Relaxed structures: I-42m Cu2HgGeS4(110) on R-3m RbLaSe2(10-14)

3 cells of Cu2HgGeS4(110) on 3 of RbLaSe2(10-14), with [001] along [3-2-1-1]; the film is strained by +4.4% and −1.2% in the plane and −0.8% along its normal. The learned potential PET-MAD placed the film on the substrate, for up to three pairs of terminations. DFT then relaxed up to 6 Å on each side of the interface, with the rest of the substrate held and the rest of the film rigid, and the same atoms of each slab alone.

The interface (36 Cu, 18 Ge, 18 Hg, 18 La, 18 Rb, 72 S and 36 Se atoms), relaxed in r2SCAN+rVV10:
216
Lattice="4.4428 9.4079 0 -8.8856 9.4079 0 0 0 56" pbc="T T F"
Se 0 1.649 7.339
Se -4.442 11.057 7.339
Se 0 11.057 7.339
Rb -6.661 8.343 7.418
Rb -2.219 8.343 7.418
Rb 2.224 8.343 7.418
La -2.223 3.541 7.719
Se -4.447 5.635 7.726
Se -0.004 5.635 7.726
La -6.666 12.949 7.719
La -2.223 12.949 7.719
Se -4.447 15.043 7.726
Se -2.224 3.689 10.623
Se -6.666 13.097 10.623
Se -2.224 13.097 10.623
Rb -0.001 1.017 10.724
La -4.446 5.773 10.715
La -0.003 5.773 10.715
Rb -4.444 10.425 10.724
Rb -0.001 10.425 10.724
La -4.446 15.181 10.715
Se -6.671 7.802 10.912
Se -2.228 7.802 10.912
Se 2.215 7.802 10.912
Se -4.443 5.765 13.754
Se 0 5.765 13.754
Se -4.443 15.173 13.754
Rb -2.221 3.114 13.949
La -6.664 7.818 13.949
La -2.221 7.818 13.949
La 2.221 7.818 13.949
Rb -6.664 12.522 13.949
Rb -2.221 12.522 13.949
Se 0 0.463 14.144
Se -4.443 9.87 14.144
Se 0 9.87 14.144
Se -6.664 7.863 16.98
Se -2.221 7.863 16.98
Se 2.221 7.863 16.98
La 0 0.508 17.174
Rb -4.443 5.212 17.174
Rb 0 5.212 17.174
La -4.443 9.916 17.174
La 0 9.916 17.174
Rb -4.443 14.62 17.174
Se -2.221 2.561 17.369
Se -6.664 11.969 17.369
Se -2.221 11.969 17.369
Se 0.014 0.505 20.175
Rb -2.166 7.29 20.228
Se -4.451 9.937 20.223
Se -0.024 9.951 20.193
La -2.234 2.545 20.361
Rb -6.675 7.296 20.422
Rb 2.154 7.278 20.425
La -6.649 11.996 20.417
La -2.235 12.013 20.444
Se -0.005 14.087 20.453
Se 0.011 4.579 20.577
Se -4.465 14.046 20.903
Se -2.299 2.571 23.308
La -4.275 4.795 23.405
Se -2.076 6.788 23.39
Se -6.84 11.882 23.436
Se -2.052 12.182 23.385
Rb -4.403 18.638 23.503
La -0.178 4.6 23.575
Se 2.157 6.379 23.692
Rb -4.211 9.323 23.787
Rb -0.034 9.453 23.986
La -4.46 13.837 24.047
Se -2.177 16.107 24.591
S 2.603 8.602 25.845
Cu -6.898 11.491 25.797
Cu 1.276 6.751 25.858
S -4.596 11.612 25.91
S -3.315 4.954 26.104
Cu -1.134 14.779 26.22
Hg 1.112 4.373 26.909
Hg -6.192 7.92 27.102
S -3.612 8.481 27.348
Ge -2.532 6.527 27.44
S -0.333 7.168 27.373
S -7.665 10.142 27.416
S -4.942 14.766 27.371
S -1.893 2.346 27.465
Ge 3.37 9.664 27.555
S -1.763 13.194 27.621
Ge -4.018 12.791 27.653
Hg 0.165 11.524 27.857
S -3.1 5.295 29.285
Cu 0.462 8.059 29.323
S 2.791 8.358 29.291
Cu -3.248 9.586 29.306
Cu -6.958 11.224 29.347
S -4.645 11.451 29.33
Cu -4.687 15.891 29.332
Cu -1.668 3.464 29.446
Cu -0.97 14.451 29.398
S 0.617 3.71 29.539
S -2.377 16.278 29.517
S -0.924 9.939 29.559
Ge 1.228 4.96 31.317
Hg -2.419 6.532 31.314
S 0.139 6.943 31.317
Ge -6.176 8.096 31.317
S -3.96 8.644 31.316
Hg 3.505 9.668 31.314
S -7.266 10.079 31.317
Ge -0.253 11.232 31.317
S 1.964 11.78 31.316
Hg -3.9 12.804 31.314
S -1.342 13.215 31.317
S -5.44 14.916 31.316
S 0.578 3.677 33.055
S -0.903 9.949 33.055
S -2.384 16.221 33.055
Cu -1.719 3.409 33.23
Cu -3.2 9.681 33.23
Cu -4.681 15.953 33.23
Cu 0.504 8.113 33.256
Cu -6.901 11.249 33.256
Cu -0.977 14.385 33.256
S -3.122 5.247 33.431
S 2.801 8.383 33.431
S -4.603 11.518 33.431
S -2.083 2.239 35.17
Hg 1.284 4.964 35.167
Ge -2.474 6.528 35.17
S -0.257 7.076 35.169
Hg -6.121 8.1 35.167
S -3.563 8.511 35.17
Ge 3.45 9.664 35.17
S -7.662 10.212 35.169
Hg -0.198 11.236 35.167
Ge -3.955 12.8 35.17
S -1.738 13.348 35.169
S -5.045 14.783 35.17
S -3.124 5.245 36.908
S 2.799 8.381 36.908
S -4.605 11.517 36.908
Cu -1.717 3.409 37.109
Cu 0.502 8.113 37.083
Cu -3.198 9.681 37.109
Cu -6.903 11.249 37.083
Cu -0.979 14.385 37.083
Cu -4.679 15.953 37.109
S 0.58 3.679 37.284
S -0.901 9.95 37.284
S -2.382 16.223 37.284
Ge 1.228 4.96 39.023
Hg -2.419 6.532 39.02
S 0.139 6.943 39.023
Ge -6.176 8.096 39.023
S -3.96 8.644 39.022
Hg 3.505 9.668 39.02
S -7.266 10.079 39.023
Ge -0.253 11.232 39.023
S 1.964 11.78 39.022
Hg -3.9 12.804 39.02
S -1.342 13.215 39.023
S -5.44 14.916 39.022
S 0.578 3.677 40.761
S -0.903 9.949 40.761
S -2.384 16.221 40.761
Cu -1.719 3.409 40.936
Cu -3.2 9.681 40.936
Cu -4.681 15.953 40.936
Cu 0.504 8.113 40.962
Cu -6.901 11.249 40.962
Cu -0.977 14.385 40.962
S -3.122 5.247 41.137
S 2.801 8.383 41.137
S -4.603 11.518 41.137
S -2.083 2.239 42.876
Hg 1.284 4.964 42.873
Ge -2.474 6.528 42.877
S -0.257 7.076 42.875
Hg -6.121 8.1 42.873
S -3.563 8.511 42.876
Ge 3.45 9.664 42.877
S -7.662 10.212 42.875
Hg -0.198 11.236 42.873
Ge -3.955 12.8 42.877
S -1.738 13.348 42.875
S -5.045 14.783 42.876
S -3.145 5.26 44.627
S 2.778 8.396 44.627
S -4.626 11.532 44.627
Cu -1.717 3.461 44.794
Cu 0.463 8.092 44.825
Cu -3.198 9.733 44.794
Cu -6.942 11.228 44.825
Cu -1.018 14.364 44.825
Cu -4.679 16.005 44.794
S 0.564 3.713 44.997
S -0.917 9.985 44.997
S -2.398 16.257 44.997
Hg -2.077 6.758 46.4
Hg 3.846 9.893 46.4
Hg -3.558 13.03 46.4
S -4.033 8.471 46.571
S 1.891 11.607 46.571
S -5.514 14.743 46.571
S 0.3 7.03 46.841
S -7.105 10.166 46.841
S -1.181 13.302 46.841
Ge 1.111 4.92 46.856
Ge -6.294 8.056 46.856
Ge -0.37 11.192 46.856
Cu -1.173 3.163 47.861
Cu -2.654 9.435 47.861
Cu -4.135 15.707 47.861
S 0.624 3.904 48.699
S -0.857 10.176 48.699
S -2.338 16.448 48.699

The strained slab of I-42m Cu2HgGeS4(110) alone (36 Cu, 18 Ge, 18 Hg and 72 S atoms), relaxed in r2SCAN+rVV10:
144
Lattice="4.4428 9.4079 0 -8.8856 9.4079 0 0 0 38.4" pbc="T T F"
S -3.09 5.465 7.611
S 2.832 8.603 7.612
S -4.572 11.739 7.612
Cu 1.042 7.854 8.468
Cu -6.363 10.989 8.467
Cu -0.438 14.124 8.467
Ge -2.602 6.483 9.449
Ge 3.321 9.62 9.45
Ge -4.083 12.755 9.45
S -1.924 2.327 9.456
S -3.405 8.598 9.456
S -4.886 14.871 9.456
S -0.343 6.877 9.733
S -7.748 10.013 9.733
S -1.824 13.149 9.733
Hg 1.628 5.182 9.89
Hg -5.777 8.318 9.89
Hg 0.146 11.453 9.89
S -3.141 5.277 11.306
S 2.782 8.413 11.306
S -4.622 11.549 11.306
Cu -1.755 3.384 11.474
Cu 0.501 8.139 11.483
Cu -3.236 9.655 11.474
Cu -6.904 11.275 11.483
Cu -0.98 14.411 11.482
Cu -4.717 15.928 11.474
S 0.567 3.687 11.669
S -0.915 9.958 11.669
S -2.395 16.23 11.669
Ge 1.227 4.956 13.424
Hg -2.42 6.529 13.421
S 0.138 6.94 13.424
Ge -6.177 8.092 13.424
S -3.961 8.64 13.423
Hg 3.504 9.665 13.421
S -7.267 10.075 13.424
Ge -0.254 11.228 13.424
S 1.963 11.776 13.423
Hg -3.901 12.801 13.421
S -1.343 13.211 13.424
S -5.442 14.912 13.423
S 0.577 3.674 15.162
S -0.904 9.946 15.162
S -2.385 16.218 15.162
Cu -1.721 3.405 15.337
Cu -3.202 9.677 15.337
Cu -4.683 15.949 15.337
Cu 0.503 8.11 15.363
Cu -6.902 11.246 15.363
Cu -0.978 14.382 15.363
S -3.124 5.243 15.538
S 2.8 8.379 15.538
S -4.605 11.515 15.538
S -2.084 2.236 17.277
Hg 1.282 4.961 17.274
Ge -2.475 6.524 17.277
S -0.258 7.072 17.276
Hg -6.122 8.097 17.274
S -3.565 8.507 17.277
Ge 3.449 9.66 17.277
S -7.663 10.208 17.276
Hg -0.199 11.233 17.274
Ge -3.956 12.796 17.277
S -1.739 13.344 17.276
S -5.046 14.779 17.277
S -3.126 5.242 19.015
S 2.798 8.378 19.015
S -4.607 11.514 19.015
Cu -1.719 3.406 19.216
Cu 0.501 8.109 19.19
Cu -3.199 9.678 19.216
Cu -6.904 11.245 19.19
Cu -0.98 14.381 19.19
Cu -4.681 15.95 19.216
S 0.579 3.675 19.391
S -0.902 9.947 19.391
S -2.383 16.219 19.391
Ge 1.227 4.956 21.131
Hg -2.42 6.529 21.127
S 0.138 6.94 21.13
Ge -6.177 8.092 21.131
S -3.961 8.64 21.129
Hg 3.504 9.665 21.127
S -7.267 10.075 21.13
Ge -0.254 11.228 21.131
S 1.963 11.776 21.129
Hg -3.901 12.801 21.127
S -1.343 13.211 21.13
S -5.442 14.912 21.129
S 0.577 3.674 22.868
S -0.904 9.946 22.868
S -2.385 16.218 22.868
Cu -1.721 3.405 23.043
Cu -3.202 9.677 23.043
Cu -4.683 15.949 23.043
Cu 0.503 8.11 23.069
Cu -6.902 11.246 23.069
Cu -0.978 14.382 23.069
S -3.124 5.243 23.244
S 2.8 8.379 23.244
S -4.605 11.515 23.244
S -2.084 2.236 24.983
Hg 1.282 4.961 24.98
Ge -2.475 6.524 24.984
S -0.258 7.072 24.982
Hg -6.122 8.097 24.98
S -3.565 8.507 24.983
Ge 3.449 9.66 24.984
S -7.663 10.208 24.982
Hg -0.199 11.233 24.98
Ge -3.956 12.796 24.984
S -1.739 13.344 24.982
S -5.046 14.779 24.983
S -3.147 5.256 26.734
S 2.777 8.392 26.734
S -4.627 11.528 26.734
Cu -1.718 3.458 26.901
Cu 0.462 8.089 26.932
Cu -3.199 9.729 26.901
Cu -6.943 11.225 26.932
Cu -1.019 14.361 26.932
Cu -4.68 16.001 26.901
S 0.563 3.709 27.104
S -0.918 9.981 27.104
S -2.399 16.253 27.104
Hg -2.079 6.754 28.507
Hg 3.845 9.89 28.507
Hg -3.559 13.026 28.507
S -4.034 8.467 28.678
S 1.889 11.603 28.678
S -5.515 14.739 28.678
S 0.299 7.027 28.948
S -7.106 10.163 28.948
S -1.182 13.299 28.948
Ge 1.11 4.916 28.963
Ge -6.295 8.052 28.963
Ge -0.371 11.188 28.963
Cu -1.175 3.16 29.968
Cu -2.655 9.432 29.968
Cu -4.136 15.704 29.968
S 0.623 3.901 30.806
S -0.858 10.173 30.806
S -2.339 16.445 30.806
